Relaxed crystal structures

MnAl2Sn (P4/mmm), relaxed in r2SCAN:
{"group": "P4/mmm", "cell": {"a": 4.07, "c": 4.334}, "sites": [["Mn", "1a", 0, 0, 0], ["Al", "2e", 0, 0.5, 0.5], ["Sn", "1c", 0.5, 0.5, 0]]}

MnAl2Sn (P42/mnm), relaxed in r2SCAN:
{"group": "P4_2/mnm", "cell": {"a": 6.538, "c": 6.809}, "sites": [["Mn", "4f", 0.3554, 0.3554, 0], ["Sn", "4c", 0, 0.5, 0], ["Al", "8j", 0.1524, 0.1524, 0.2522]]}

MnAl2Sn (P42/mnm), no spin, relaxed in r2SCAN:
{"group": "P4_2/mnm", "cell": {"a": 6.507, "c": 6.665}, "sites": [["Mn", "4f", 0.3432, 0.3432, 0], ["Sn", "4c", 0, 0.5, 0], ["Al", "8j", 0.1491, 0.1491, 0.2619]]}

MnAl2Sn (Cmcm), relaxed in r2SCAN:
{"group": "Cmcm", "cell": {"a": 2.992, "b": 31.803, "c": 3.019}, "sites": [["Mn", "4c", 0, 0.1771, 0.25], ["Al", "4c", 0, 0.2769, 0.25], ["Al", "4c", 0, 0.372, 0.25], ["Sn", "4c", 0, 0.5464, 0.25]]}

MnAl2Sn (P4/nmm), relaxed in r2SCAN:
{"group": "P4/nmm", "origin": 2, "cell": {"a": 3.836, "c": 94.148}, "sites": [["Al", "2a", 0.75, 0.25, 0], ["Mn", "2c", 0.25, 0.25, 0.0206], ["Al", "2c", 0.75, 0.75, 0.0214], ["Al", "4f", 0.75, 0.25, 0.0422], ["Mn", "2c", 0.25, 0.25, 0.0617], ["Mn", "2c", 0.75, 0.75, 0.0612], ["Al", "4f", 0.75, 0.25, 0.0807], ["Mn", "2c", 0.75, 0.75, 0.1022], ["Al", "2c", 0.25, 0.25, 0.1016], ["Al", "4f", 0.75, 0.25, 0.1229], ["Mn", "2c", 0.25, 0.25, 0.1434], ["Al", "2c", 0.75, 0.75, 0.1443], ["Al", "4f", 0.75, 0.25, 0.1652], ["Mn", "2c", 0.25, 0.25, 0.1841], ["Mn", "2c", 0.75, 0.75, 0.1848], ["Al", "4f", 0.75, 0.25, 0.2037], ["Mn", "2c", 0.75, 0.75, 0.2255], ["Al", "2c", 0.25, 0.25, 0.2246], ["Al", "4f", 0.75, 0.25, 0.246], ["Mn", "2c", 0.25, 0.25, 0.2668], ["Al", "2c", 0.75, 0.75, 0.2672], ["Al", "4f", 0.75, 0.25, 0.288], ["Mn", "2c", 0.75, 0.75, 0.3072], ["Sn", "2c", 0.25, 0.25, 0.3153], ["Sn", "2c", 0.75, 0.75, 0.3365], ["Sn", "2c", 0.25, 0.25, 0.3532], ["Sn", "2c", 0.75, 0.75, 0.3758], ["Sn", "2c", 0.25, 0.25, 0.3945], ["Sn", "2c", 0.75, 0.75, 0.4133], ["Sn", "2c", 0.25, 0.25, 0.4327], ["Sn", "2c", 0.75, 0.75, 0.4525], ["Sn", "2c", 0.25, 0.25, 0.4712], ["Sn", "2c", 0.75, 0.75, 0.4904]]}

MnAl2 (P4/nmm), relaxed in r2SCAN:
{"group": "P4/nmm", "origin": 2, "cell": {"a": 3.842, "c": 11.558}, "sites": [["Mn", "2c", 0.25, 0.25, -0.0023], ["Al", "4f", 0.75, 0.25, 0.1565], ["Mn", "2c", 0.25, 0.25, 0.3323], ["Al", "2c", 0.75, 0.75, 0.3262], ["Al", "2b", 0.75, 0.25, 0.5]]}

MnAl2Sn (P-1), relaxed in r2SCAN:
{"group": "P-1", "cell": {"a": 4.684, "b": 8.087, "c": 41.556, "alpha": 86.17, "beta": 89.21, "gamma": 89.39}, "sites": [["Al", "2i", 0.1634, 0.8262, 0.0268], ["Mn", "2i", 0.1531, 0.1535, 0.026], ["Mn", "2i", 0.1745, 0.4992, 0.0277], ["Al", "2i", 0.6519, -0.0054, 0.0282], ["Al", "2i", 0.6639, 0.3267, 0.0268], ["Al", "2i", 0.6752, 0.658, 0.0254], ["Al", "2i", 0.4908, 0.4789, 0.0806], ["Mn", "2i", 0.4797, 0.8063, 0.0795], ["Mn", "2i", 0.5004, 0.152, 0.0809], ["Al", "2i", -0.0099, -0.0205, 0.0804], ["Al", "2i", 0.0022, 0.3108, 0.0791], ["Al", "2i", -0.0207, 0.6472, 0.0818], ["Al", "2i", 0.8163, 0.1321, 0.1341], ["Mn", "2i", 0.8082, 0.459, 0.1332], ["Mn", "2i", 0.8264, 0.8044, 0.1343], ["Al", "2i", 0.329, -0.0369, 0.1327], ["Al", "2i", 0.3061, 0.2998, 0.1356], ["Al", "2i", 0.3177, 0.6314, 0.1343], ["Al", "2i", 0.1397, 0.7833, 0.1877], ["Mn", "2i", 0.1344, 0.11, 0.1868], ["Mn", "2i", 0.1488, 0.456, 0.1888], ["Al", "2i", 0.6371, -0.0487, 0.189], ["Al", "2i", 0.6426, 0.286, 0.188], ["Al", "2i", 0.6519, 0.6145, 0.1868], ["Al", "2i", 0.4631, 0.4357, 0.2441], ["Mn", "2i", 0.4595, 0.766, 0.24], ["Mn", "2i", 0.4776, 0.1046, 0.2406], ["Al", "2i", -0.0272, -0.0667, 0.2437], ["Al", "2i", -0.0241, 0.2642, 0.241], ["Al", "2i", -0.0392, 0.6052, 0.2436], ["Sn", "2i", 0.0589, 0.3924, 0.3046], ["Sn", "2i", 0.5119, 0.9071, 0.3006], ["Sn", "2i", 0.0105, 0.0507, 0.3296], ["Sn", "2i", 0.5506, 0.5643, 0.327], ["Sn", "2i", 0.012, 0.034, 0.3983], ["Sn", "2i", 0.5184, 0.5374, 0.3967], ["Sn", "2i", 0.0131, 0.6926, 0.4202], ["Sn", "2i", 0.508, 0.1959, 0.4199], ["Sn", "2i", 0.0046, 0.6703, 0.4888], ["Sn", "2i", 0.5001, 0.1711, 0.4888]]}

MnAl2Sn (P1), relaxed in r2SCAN:
{"group": "P1", "cell": {"a": 4.7, "b": 6.638, "c": 50.654, "alpha": 85.9, "beta": 89.47, "gamma": 90.24}, "sites": [["Al", "1a", 0, 0, 0], ["Mn", "1a", 0.3328, 0.3332, 0.0018], ["Mn", "1a", 0.6863, 0.6623, 0.0037], ["Al", "1a", 0.4971, 0.9941, 0.0273], ["Al", "1a", 0.8446, 0.3187, 0.029], ["Al", "1a", 0.1861, 0.6488, 0.0289], ["Mn", "1a", 0.0027, 0.9724, 0.0545], ["Mn", "1a", 0.3601, 0.3134, 0.0567], ["Al", "1a", 0.6775, 0.6438, 0.0561], ["Al", "1a", 0.514, 0.9654, 0.082], ["Al", "1a", 0.8611, 0.2899, 0.0824], ["Al", "1a", 0.169, 0.6397, 0.0831], ["Mn", "1a", 0.0273, 0.9577, 0.1107], ["Al", "1a", 0.3506, 0.2871, 0.1095], ["Mn", "1a", 0.673, 0.617, 0.1089], ["Al", "1a", 0.53, 0.9343, 0.1361], ["Al", "1a", 0.84, 0.284, 0.1368], ["Al", "1a", 0.1846, 0.6087, 0.1366], ["Al", "1a", 0.0196, 0.9308, 0.1635], ["Mn", "1a", 0.3424, 0.2596, 0.1623], ["Mn", "1a", 0.6966, 0.6022, 0.1645], ["Al", "1a", 0.5096, 0.9282, 0.1907], ["Al", "1a", 0.8547, 0.2529, 0.1904], ["Al", "1a", 0.2001, 0.5776, 0.1901], ["Mn", "1a", 0.0131, 0.904, 0.2163], ["Mn", "1a", 0.3673, 0.2459, 0.2185], ["Al", "1a", 0.6899, 0.575, 0.2173], ["Al", "1a", 0.5251, 0.8971, 0.2442], ["Al", "1a", 0.8704, 0.2221, 0.2439], ["Al", "1a", 0.1797, 0.5722, 0.2446], ["Mn", "1a", 0.0371, 0.8902, 0.2723], ["Al", "1a", 0.3602, 0.2191, 0.2712], ["Mn", "1a", 0.6827, 0.5482, 0.27], ["Al", "1a", 0.5405, 0.8658, 0.2978], ["Al", "1a", 0.8499, 0.2165, 0.2984], ["Al", "1a", 0.195, 0.5413, 0.2981], ["Al", "1a", 0.0304, 0.8632, 0.325], ["Mn", "1a", 0.3534, 0.1923, 0.324], ["Mn", "1a", 0.7074, 0.534, 0.3262], ["Al", "1a", 0.5201, 0.86, 0.3524], ["Al", "1a", 0.8657, 0.1849, 0.352], ["Al", "1a", 0.2101, 0.5105, 0.3517], ["Mn", "1a", 0.0229, 0.8357, 0.3777], ["Mn", "1a", 0.3762, 0.1781, 0.3797], ["Al", "1a", 0.6997, 0.5069, 0.379], ["Al", "1a", 0.535, 0.8296, 0.406], ["Al", "1a", 0.8803, 0.1534, 0.4056], ["Al", "1a", 0.1896, 0.505, 0.4062], ["Mn", "1a", 0.0491, 0.823, 0.4344], ["Al", "1a", 0.371, 0.152, 0.4325], ["Mn", "1a", 0.6934, 0.4798, 0.4318], ["Al", "1a", 0.5529, 0.7998, 0.4599], ["Al", "1a", 0.8602, 0.1464, 0.4601], ["Al", "1a", 0.2062, 0.4746, 0.4598], ["Al", "1a", 0.0455, 0.7944, 0.4884], ["Mn", "1a", 0.3554, 0.1281, 0.4856], ["Mn", "1a", 0.7262, 0.463, 0.4874], ["Al", "1a", 0.541, 0.7815, 0.5147], ["Al", "1a", 0.8611, 0.1154, 0.5141], ["Al", "1a", 0.2268, 0.4389, 0.5141], ["Sn", "1a", 0.3559, 0.0761, 0.5498], ["Sn", "1a", 0.7353, 0.4426, 0.5489], ["Sn", "1a", 0.3129, 0.8452, 0.601], ["Sn", "1a", 0.8113, 0.5989, 0.6009], ["Sn", "1a", 0.3036, 0.0738, 0.6465], ["Sn", "1a", 0.8051, 0.3183, 0.6463], ["Sn", "1a", 0.2999, 0.7944, 0.6919], ["Sn", "1a", 0.799, 0.5483, 0.6918], ["Sn", "1a", 0.294, 0.0231, 0.7376], ["Sn", "1a", 0.7949, 0.27, 0.7375], ["Sn", "1a", 0.2899, 0.745, 0.7832], ["Sn", "1a", 0.789, 0.4981, 0.7832], ["Sn", "1a", 0.2838, 0.9737, 0.8289], ["Sn", "1a", 0.7847, 0.2198, 0.8289], ["Sn", "1a", 0.2802, 0.6942, 0.8743], ["Sn", "1a", 0.7785, 0.4494, 0.8745], ["Sn", "1a", 0.2729, 0.9229, 0.9199], ["Sn", "1a", 0.7756, 0.1704, 0.92], ["Sn", "1a", 0.2163, 0.696, 0.9702], ["Sn", "1a", 0.8188, 0.3493, 0.9699]]}

MnAl2Sn (P1), relaxed in r2SCAN:
{"group": "P1", "cell": {"a": 4.703, "b": 6.642, "c": 47.714, "alpha": 86.87, "beta": 91.09, "gamma": 89.65}, "sites": [["Al", "1a", 0.5, 0, 0], ["Al", "1a", 0.8897, 0.2877, 0.9975], ["Sn", "1a", 0.188, 0.646, 0.9915], ["Mn", "1a", 0.0118, 0.9597, 0.028], ["Mn", "1a", 0.3857, 0.3013, 0.0289], ["Al", "1a", 0.6931, 0.6321, 0.0255], ["Al", "1a", 0.5397, 0.9541, 0.0567], ["Al", "1a", 0.887, 0.2828, 0.0554], ["Al", "1a", 0.1935, 0.629, 0.0566], ["Mn", "1a", 0.0613, 0.9518, 0.0861], ["Al", "1a", 0.383, 0.2804, 0.085], ["Mn", "1a", 0.7035, 0.6089, 0.0836], ["Al", "1a", 0.5725, 0.9308, 0.1132], ["Al", "1a", 0.8817, 0.2819, 0.1137], ["Al", "1a", 0.2275, 0.6053, 0.1135], ["Al", "1a", 0.071, 0.9319, 0.1421], ["Mn", "1a", 0.3923, 0.2613, 0.1412], ["Mn", "1a", 0.7492, 0.6029, 0.1435], ["Al", "1a", 0.5683, 0.9325, 0.1711], ["Al", "1a", 0.913, 0.2573, 0.1707], ["Al", "1a", 0.2594, 0.5819, 0.1705], ["Mn", "1a", 0.0789, 0.9115, 0.1981], ["Mn", "1a", 0.4352, 0.2536, 0.2006], ["Al", "1a", 0.757, 0.5826, 0.1994], ["Al", "1a", 0.6008, 0.9079, 0.2279], ["Al", "1a", 0.9461, 0.2326, 0.2276], ["Al", "1a", 0.2551, 0.5835, 0.2283], ["Mn", "1a", 0.1224, 0.9045, 0.2577], ["Al", "1a", 0.444, 0.2335, 0.2565], ["Mn", "1a", 0.7657, 0.5626, 0.2554], ["Al", "1a", 0.6329, 0.8836, 0.2848], ["Al", "1a", 0.942, 0.2343, 0.2854], ["Al", "1a", 0.2873, 0.559, 0.2851], ["Al", "1a", 0.1309, 0.8842, 0.3137], ["Mn", "1a", 0.4525, 0.2132, 0.3125], ["Mn", "1a", 0.8088, 0.5554, 0.3149], ["Al", "1a", 0.6287, 0.8851, 0.3426], ["Al", "1a", 0.9744, 0.2098, 0.3422], ["Al", "1a", 0.3195, 0.5345, 0.342], ["Mn", "1a", 0.1392, 0.8643, 0.3697], ["Mn", "1a", 0.496, 0.2059, 0.3719], ["Al", "1a", 0.8176, 0.5353, 0.3708], ["Al", "1a", 0.661, 0.8605, 0.3997], ["Al", "1a", 1.0064, 0.1852, 0.3991], ["Al", "1a", 0.3158, 0.5359, 0.3998], ["Mn", "1a", 0.1817, 0.8576, 0.4293], ["Al", "1a", 0.5045, 0.186, 0.428], ["Mn", "1a", 0.8265, 0.5133, 0.4266], ["Al", "1a", 0.6946, 0.8372, 0.4569], ["Al", "1a", 1.0024, 0.1867, 0.457], ["Al", "1a", 0.3523, 0.5124, 0.4566], ["Al", "1a", 0.1976, 0.8385, 0.4853], ["Mn", "1a", 0.5055, 0.1712, 0.4845], ["Mn", "1a", 0.8777, 0.506, 0.4857], ["Al", "1a", 0.6996, 0.827, 0.5166], ["Al", "1a", 1.0058, 0.1626, 0.5144], ["Al", "1a", 0.3928, 0.4899, 0.5142], ["Mn", "1a", 0.2047, 0.819, 0.5392], ["Sn", "1a", 0.4714, 0.1499, 0.5553], ["Sn", "1a", 0.945, 0.4678, 0.5543], ["Sn", "1a", 0.2413, 0.8013, 0.5987], ["Sn", "1a", 0.7449, 0.5633, 0.6097], ["Sn", "1a", 0.2708, 0.0213, 0.6492], ["Sn", "1a", 0.7682, 0.2594, 0.6533], ["Sn", "1a", 0.275, 0.7491, 0.698], ["Sn", "1a", 0.7771, 0.5033, 0.7004], ["Sn", "1a", 0.2869, 0.9826, 0.7468], ["Sn", "1a", 0.7858, 0.2282, 0.7483], ["Sn", "1a", 0.2953, 0.7106, 0.7954], ["Sn", "1a", 0.7968, 0.4637, 0.7964], ["Sn", "1a", 0.3051, 0.9449, 0.844], ["Sn", "1a", 0.804, 0.1908, 0.8447], ["Sn", "1a", 0.3175, 0.6683, 0.892], ["Sn", "1a", 0.817, 0.4216, 0.8933], ["Sn", "1a", 0.3051, 0.9069, 0.9402], ["Sn", "1a", 0.8128, 0.1653, 0.9439]]}

MnAl2Sn (P-1), relaxed in r2SCAN:
{"group": "P-1", "cell": {"a": 4.575, "b": 4.719, "c": 82.546, "alpha": 91, "beta": 90.85, "gamma": 119.26}, "sites": [["Mn", "2i", 0.1953, 0.0085, 0.0134], ["Al", "2i", 0.5334, 0.6844, 0.0134], ["Al", "2i", 0.8571, 0.3326, 0.0134], ["Mn", "2i", 0.5859, 0.0254, 0.0402], ["Al", "2i", 0.924, 0.7012, 0.0402], ["Al", "2i", 0.2477, 0.3495, 0.0402], ["Mn", "2i", 0.9767, 0.0422, 0.0671], ["Al", "2i", 0.3148, 0.7181, 0.067], ["Al", "2i", 0.6385, 0.3663, 0.0671], ["Mn", "2i", 0.3668, 0.0589, 0.0939], ["Al", "2i", 0.705, 0.7348, 0.0939], ["Al", "2i", 0.0287, 0.3831, 0.0939], ["Mn", "2i", 0.7571, 0.0756, 0.1207], ["Al", "2i", 0.0954, 0.7516, 0.1207], ["Al", "2i", 0.4191, 0.4, 0.1207], ["Mn", "2i", 0.1485, 0.0928, 0.1475], ["Al", "2i", 0.4864, 0.7687, 0.1475], ["Al", "2i", 0.81, 0.4168, 0.1475], ["Mn", "2i", 0.5395, 0.1097, 0.1744], ["Al", "2i", 0.8774, 0.7859, 0.1743], ["Al", "2i", 0.2009, 0.4334, 0.1743], ["Mn", "2i", 0.9331, 0.126, 0.2011], ["Al", "2i", 0.2713, 0.804, 0.201], ["Al", "2i", 0.5936, 0.4494, 0.201], ["Mn", "2i", 0.3293, 0.1436, 0.2282], ["Al", "2i", 0.6681, 0.8177, 0.2275], ["Al", "2i", 0.9933, 0.4685, 0.2275], ["Mn", "2i", 0.7237, 0.1612, 0.2549], ["Al", "2i", 0.0574, 0.8284, 0.2549], ["Al", "2i", 0.3918, 0.4867, 0.2551], ["Sn", "2i", 0.5111, 0.1666, 0.2862], ["Sn", "2i", 0.1893, 0.5152, 0.2991], ["Sn", "2i", 0.2148, 0.5313, 0.3337], ["Sn", "2i", -0.1066, -0.12, 0.3452], ["Sn", "2i", -0.0862, -0.0988, 0.3797], ["Sn", "2i", 0.5923, 0.25, 0.3911], ["Sn", "2i", 0.6128, 0.271, 0.4255], ["Sn", "2i", 0.2913, 0.6197, 0.4369], ["Sn", "2i", 0.3115, 0.6408, 0.4714], ["Sn", "2i", -0.0101, -0.0106, 0.4828]]}

MnAl2Sn (P-1), relaxed in r2SCAN:
{"group": "P-1", "cell": {"a": 4.725, "b": 4.667, "c": 82.404, "alpha": 90.74, "beta": 90.33, "gamma": 120.53}, "sites": [["Mn", "2i", 1.0017, 0.198, 0.0134], ["Al", "2i", 0.3328, 0.86, 0.0134], ["Al", "2i", 0.6704, 0.5358, 0.0134], ["Mn", "2i", 0.619, 0.8219, 0.0402], ["Al", "2i", 0.2879, 0.1599, 0.0402], ["Al", "2i", 0.9502, 0.4841, 0.0402], ["Mn", "2i", 0.6224, 0.2171, 0.0669], ["Al", "2i", 0.9534, 0.8791, 0.0669], ["Al", "2i", 0.2912, 0.5549, 0.0669], ["Mn", "2i", 0.2403, 0.8416, 0.0937], ["Al", "2i", 0.9092, 0.1796, 0.0937], ["Al", "2i", 0.5716, 0.5039, 0.0937], ["Mn", "2i", 0.2438, 0.237, 0.1205], ["Al", "2i", 0.5748, 0.899, 0.1205], ["Al", "2i", 0.9125, 0.5747, 0.1205], ["Mn", "2i", 0.8618, 0.8617, 0.1472], ["Al", "2i", 0.5309, 0.1997, 0.1473], ["Al", "2i", 0.1933, 0.5238, 0.1473], ["Mn", "2i", 0.866, 0.2576, 0.1741], ["Al", "2i", 0.1962, 0.9194, 0.174], ["Al", "2i", 0.5345, 0.5949, 0.174], ["Mn", "2i", 0.4833, 0.8817, 0.2007], ["Al", "2i", 0.1525, 0.219, 0.2008], ["Al", "2i", 0.8151, 0.5436, 0.2009], ["Mn", "2i", 0.4903, 0.2773, 0.2278], ["Al", "2i", 0.8154, 0.9388, 0.2276], ["Al", "2i", 0.1587, 0.6116, 0.2276], ["Mn", "2i", 0.1163, 0.9105, 0.254], ["Al", "2i", 0.7877, 0.2481, 0.2552], ["Al", "2i", 0.4523, 0.5736, 0.2552], ["Sn", "2i", 0.2725, 0.079, 0.2861], ["Sn", "2i", 0.6127, 0.7563, 0.2993], ["Sn", "2i", 0.6094, 0.7507, 0.3339], ["Sn", "2i", 0.9477, 0.4258, 0.3453], ["Sn", "2i", 0.9596, 0.4406, 0.3798], ["Sn", "2i", 0.2979, 0.1158, 0.3911], ["Sn", "2i", 0.3079, 0.1292, 0.4257], ["Sn", "2i", 0.6462, 0.8044, 0.4369], ["Sn", "2i", 0.6565, 0.818, 0.4715], ["Sn", "2i", -0.0052, 0.4932, 0.4827]]}

MnAl2Sn (P4/nmm), relaxed in r2SCAN:
{"group": "P4/nmm", "origin": 2, "cell": {"a": 3.916, "c": 94.408}, "sites": [["Al", "2a", 0.75, 0.25, 0], ["Mn", "2c", 0.25, 0.25, 0.0204], ["Al", "2c", 0.75, 0.75, 0.0209], ["Al", "4f", 0.75, 0.25, 0.0415], ["Mn", "2c", 0.25, 0.25, 0.0604], ["Mn", "2c", 0.75, 0.75, 0.0603], ["Al", "4f", 0.75, 0.25, 0.0792], ["Mn", "2c", 0.75, 0.75, 0.1003], ["Al", "2c", 0.25, 0.25, 0.0998], ["Al", "4f", 0.75, 0.25, 0.1207], ["Mn", "2c", 0.25, 0.25, 0.1411], ["Al", "2c", 0.75, 0.75, 0.1417], ["Al", "4f", 0.75, 0.25, 0.1622], ["Mn", "2c", 0.25, 0.25, 0.1811], ["Mn", "2c", 0.75, 0.75, 0.181], ["Al", "4f", 0.75, 0.25, 0.1999], ["Mn", "2c", 0.75, 0.75, 0.2211], ["Al", "2c", 0.25, 0.25, 0.2204], ["Al", "4f", 0.75, 0.25, 0.2414], ["Mn", "2c", 0.25, 0.25, 0.2619], ["Al", "2c", 0.75, 0.75, 0.2623], ["Al", "4f", 0.75, 0.25, 0.2828], ["Mn", "2c", 0.75, 0.75, 0.3022], ["Sn", "2c", 0.25, 0.25, 0.3088], ["Sn", "2c", 0.75, 0.75, 0.3312], ["Sn", "2c", 0.25, 0.25, 0.344], ["Sn", "2c", 0.25, 0.25, 0.3744], ["Sn", "2c", 0.75, 0.75, 0.3841], ["Sn", "2c", 0.75, 0.75, 0.4144], ["Sn", "2c", 0.25, 0.25, 0.4244], ["Sn", "2c", 0.25, 0.25, 0.4546], ["Sn", "2c", 0.75, 0.75, 0.4647], ["Sn", "2c", 0.75, 0.75, 0.4949]]}

MnAl2Sn (Pmmn), relaxed in r2SCAN:
{"group": "Pmmn", "origin": 2, "cell": {"a": 3.786, "b": 3.798, "c": 57.746}, "sites": [["Mn", "2a", 0.25, 0.25, 0.0339], ["Mn", "2a", 0.25, 0.25, 0.1727], ["Mn", "2a", 0.25, 0.25, 0.3062], ["Mn", "2a", 0.25, 0.25, 0.76], ["Mn", "2a", 0.25, 0.25, 0.8986], ["Mn", "2b", 0.25, 0.75, 0.1371], ["Al", "2a", 0.25, 0.25, 0.1048], ["Al", "2a", 0.25, 0.25, 0.2405], ["Al", "2a", 0.25, 0.25, 0.8303], ["Al", "2a", 0.25, 0.25, 0.9654], ["Al", "2b", 0.25, 0.75, 0.0689], ["Al", "2b", 0.25, 0.75, 0.2057], ["Al", "2b", 0.25, 0.75, 0.2748], ["Al", "2b", 0.25, 0.75, 0.7252], ["Al", "2b", 0.25, 0.75, 0.7943], ["Al", "2b", 0.25, 0.75, 0.8627], ["Al", "2b", 0.25, 0.75, 0.9313], ["Al", "2b", 0.25, 0.75, 1], ["Sn", "2a", 0.25, 0.25, 0.354], ["Sn", "2a", 0.25, 0.25, 0.4194], ["Sn", "2a", 0.25, 0.25, 0.4831], ["Sn", "2a", 0.25, 0.25, 0.549], ["Sn", "2a", 0.25, 0.25, 0.618], ["Sn", "2a", 0.25, 0.25, 0.6806]]}
